Relaxed surfaces of LaHf2N3 (P63/mmc)

Miller indices refer to the conventional cell with roughly a = 3.3 Å, c = 17.3 Å. A slab's termination, or an adsorbate's site, needn't be the most stable one. Unless it was free, the lattice is the bulk crystal's, which may come from another functional.

A (0001) slab with La beyond the crystal's formula (4 Hf, 3 La and 6 N atoms), relaxed in r2SCAN:
13
Lattice="3.2818 0 0 -1.6409 2.8421 0 0 0 32.9147" pbc="T T F"
La 0 0 7.954
N 0 1.895 9.695
Hf 1.641 0.947 10.808
N 0 0 12.135
Hf 0 1.895 13.498
N 1.641 0.947 14.603
La 0 0 16.457
N 1.641 0.947 18.311
Hf 0 1.895 19.417
N 0 0 20.78
Hf 1.641 0.947 22.107
N 0 1.895 23.219
La 0 0 24.961

A (0001) slab (8 Hf, 4 La and 12 N atoms), relaxed in r2SCAN:
24
Lattice="3.2818 0 0 0 5.6842 0 0 0 32.9147" pbc="T T F"
La 0 0.172 8.086
N 1.641 4.787 9.64
N 0 1.822 9.774
Hf 0 3.76 10.712
Hf 1.641 0.982 10.86
N 1.641 2.847 12.139
N 0 5.641 12.147
Hf 0 1.875 13.5
Hf 1.641 4.702 13.476
N 1.641 0.928 14.598
N 0 3.77 14.598
La 1.641 2.817 16.46
La 0 5.66 16.455
N 1.641 0.928 18.317
N 0 3.77 18.316
Hf 0 1.86 19.439
Hf 1.641 4.717 19.415
N 0 0.005 20.776
N 1.641 2.799 20.768
Hf 0 3.824 22.055
Hf 1.641 0.918 22.203
N 1.641 4.664 23.14
N 0 1.945 23.274
La 1.641 3.014 24.828
